Relaxed point defects in Sr5Nb2O10 (P21)

Each is one defect in a periodic cell, named by the atoms that it adds and removes. Nearby atoms may have rearranged, and its site needn't be the most stable one. Unless it was free, the lattice is the bulk crystal's, which may come from another functional.

One interstitial O atom (Nb12O61Sr30), relaxed in r2SCAN+rVV10 with the lattice free:
103
Lattice="-0.005 -0.0166 -10.1135 8.8507 0.01 -5.055 8.817 -17.2988 -5.0827" pbc="T T T"
Sr 15.055 -17.001 -18.561
Sr 14.82 -13.012 -18.46
O 13.216 -15.734 -17.349
O 16.289 -15.717 -16.85
Nb 11.891 -11.694 -16.884
Nb 11.87 -14.613 -16.666
O 13.335 -13.033 -16.25
O 10.652 -12.959 -15.89
O 12.125 -10.43 -15.529
O 11.301 -6.38 -15.545
Sr 8.855 -2.368 -15.103
Sr 14.681 -15.197 -15.026
Sr 8.837 -15.113 -15.044
O 12.115 -15.048 -14.805
O 8.531 -0.106 -14.283
O 10.207 -4.388 -14.033
Nb 11.609 -6.006 -13.692
Sr 11.944 -17.029 -13.535
O 7.239 -7.144 -13.541
Sr 11.879 -13.029 -13.423
O 10.216 -11.13 -13.256
O 14.539 -13.491 -13.197
O 8.553 -13.397 -13.188
Sr 11.707 -9.295 -13.159
O 13.447 -10.953 -12.878
O 10.356 -7.155 -12.886
O 7.48 -10.718 -12.711
O 7.225 -2.207 -12.484
O 16.128 -15.762 -12.274
O 10.244 -15.624 -12.29
O 4.492 -2.441 -12.182
O 6.086 -4.806 -12.123
Nb 8.963 -11.608 -11.889
Sr 8.748 -4.299 -11.892
Sr 8.958 -0.53 -11.879
O 13.329 -15.784 -11.83
Sr 8.36 -8.301 -11.772
Nb 14.801 -14.624 -11.577
Nb 8.889 -14.528 -11.577
O 10.404 -12.977 -11.239
O 5.878 -8.607 -11.127
O 13.662 -12.939 -10.782
O 7.773 -12.828 -10.772
O 12.543 -8.904 -10.779
O 9.454 -10.283 -10.65
O 8.393 -6.295 -10.512
Sr 11.905 -6.614 -10.316
Sr 5.895 -11.079 -10.175
Sr 11.857 -11.167 -10.095
Sr 5.88 -6.288 -10.103
Sr 5.828 -2.396 -10.104
Sr 11.746 -15.159 -10.02
O 6.693 -8.765 -9.881
O 2.598 -1.849 -9.772
O 9.177 -15.004 -9.732
O 15.112 -15.021 -9.725
O 8.367 -1.699 -9.695
O 4.05 -4.361 -9.474
O 9.909 -4.21 -9.513
O 5.371 -0.164 -9.316
O 7.245 -4.278 -8.983
Nb 8.858 -5.88 -8.703
O 10.263 -7.117 -8.52
Sr 9.089 -16.989 -8.443
Sr 8.774 -9.212 -8.395
O 4.242 -7.178 -8.431
Nb 2.86 -3.1 -8.396
Nb 8.7 -2.984 -8.359
Sr 8.962 -13.019 -8.333
O 11.635 -13.446 -8.161
O 7.343 -11.118 -8.116
O 13.223 -11.052 -8.024
O 10.476 -10.901 -7.79
O 7.508 -6.861 -7.842
O 4.301 -2.325 -7.416
O 3.121 -4.848 -7.065
O 9.143 -4.724 -7.087
O 1.572 -2.37 -7.145
O 7.472 -2.371 -7.022
Sr 5.779 -8.369 -6.922
Sr 5.931 -0.591 -6.933
O 10.407 -15.762 -6.783
Nb 6.048 -11.738 -6.849
Sr 5.826 -4.338 -6.792
Sr 11.545 -8.325 -6.708
O 7.479 -13.072 -6.206
O 9.222 -8.767 -5.999
O 6.396 -10.46 -5.522
O 5.596 -6.407 -5.485
Sr 8.744 -6.492 -5.329
Sr 8.903 -11.012 -5.189
Sr 2.899 -2.425 -5.039
O 5.496 -1.708 -4.667
O 7.021 -4.248 -4.402
O 2.482 -0.144 -4.305
O 4.361 -4.337 -4.027
Sr 5.677 -9.199 -3.566
Nb 5.8 -5.928 -3.615
Nb 5.803 -3.01 -3.357
O 4.409 -7.016 -2.989
O 1.33 -2.189 -2.395
Sr 3.057 -0.575 -1.878
Sr 2.862 -4.339 -1.768
